Relaxed structures: Fm-3m Pt(111) on Cmcm BaPd(010)

15 cells of Pt(111) on 5 of BaPd(010), with [31-4] along [201]; the film is strained by +1.8% and −1.1% in the plane and −0.3% along its normal. The learned potential PET-MAD placed the film on the substrate, for up to three pairs of terminations. DFT then relaxed up to 6 Å on each side of the interface, with the rest of the substrate held and the rest of the film rigid, and the same atoms of each slab alone.

The strained slab of Fm-3m Pt(111) alone (Pt90), relaxed in r2SCAN+rVV10:
90
Lattice="-8.7894 4.611 0 -4.3947 -9.2219 0 0 0 25.6" pbc="T T F"
Pt -3.78 -7.571 7.204
Pt -8.467 -6.649 7.204
Pt -5.83 -5.726 7.204
Pt -10.518 -4.803 7.204
Pt -3.193 -4.804 7.204
Pt -7.881 -3.882 7.204
Pt -5.245 -2.961 7.205
Pt -9.932 -2.038 7.204
Pt -2.608 -2.038 7.204
Pt -7.295 -1.116 7.205
Pt -4.658 -0.192 7.205
Pt -9.346 0.729 7.205
Pt -2.022 0.729 7.205
Pt -6.709 1.651 7.205
Pt -8.76 3.496 7.205
Pt -5.367 -7.285 9.473
Pt -7.418 -5.44 9.473
Pt -12.106 -4.518 9.473
Pt -4.781 -4.518 9.473
Pt -9.469 -3.596 9.474
Pt -2.145 -3.596 9.473
Pt -6.832 -2.674 9.473
Pt -11.52 -1.751 9.473
Pt -4.196 -1.751 9.473
Pt -8.883 -0.829 9.473
Pt -1.559 -0.829 9.473
Pt -6.247 0.093 9.473
Pt -3.61 1.016 9.474
Pt -8.298 1.937 9.473
Pt -5.66 2.86 9.473
Pt -4.906 -8.825 11.697
Pt -6.957 -6.98 11.697
Pt -4.32 -6.058 11.697
Pt -9.007 -5.136 11.697
Pt -6.371 -4.214 11.697
Pt -11.059 -3.292 11.697
Pt -3.734 -3.291 11.697
Pt -8.421 -2.369 11.697
Pt -5.785 -1.447 11.697
Pt -10.472 -0.525 11.697
Pt -3.148 -0.525 11.697
Pt -7.836 0.397 11.697
Pt -5.199 1.32 11.697
Pt -9.887 2.242 11.697
Pt -7.25 3.164 11.697
Pt -3.851 -7.601 13.919
Pt -8.539 -6.679 13.919
Pt -5.902 -5.757 13.919
Pt -10.589 -4.835 13.919
Pt -3.265 -4.835 13.919
Pt -7.952 -3.913 13.919
Pt -5.316 -2.99 13.919
Pt -10.003 -2.068 13.919
Pt -2.679 -2.068 13.919
Pt -7.367 -1.146 13.919
Pt -4.73 -0.224 13.919
Pt -9.417 0.698 13.919
Pt -2.093 0.698 13.919
Pt -6.781 1.621 13.919
Pt -8.831 3.465 13.919
Pt -5.42 -7.295 16.159
Pt -7.471 -5.451 16.159
Pt -12.159 -4.529 16.159
Pt -4.834 -4.529 16.159
Pt -9.522 -3.606 16.159
Pt -2.197 -3.607 16.159
Pt -6.885 -2.684 16.159
Pt -11.573 -1.762 16.159
Pt -4.248 -1.762 16.159
Pt -8.936 -0.84 16.159
Pt -1.611 -0.84 16.159
Pt -6.299 0.082 16.159
Pt -3.662 1.004 16.159
Pt -8.35 1.927 16.159
Pt -5.713 2.849 16.159
Pt -4.937 -8.831 18.438
Pt -6.988 -6.986 18.438
Pt -4.351 -6.064 18.438
Pt -9.039 -5.142 18.438
Pt -6.402 -4.22 18.438
Pt -11.09 -3.297 18.438
Pt -3.765 -3.297 18.438
Pt -8.453 -2.375 18.438
Pt -5.816 -1.453 18.438
Pt -10.504 -0.531 18.438
Pt -3.179 -0.531 18.438
Pt -7.867 0.391 18.438
Pt -5.23 1.314 18.438
Pt -9.918 2.236 18.438
Pt -7.281 3.158 18.438
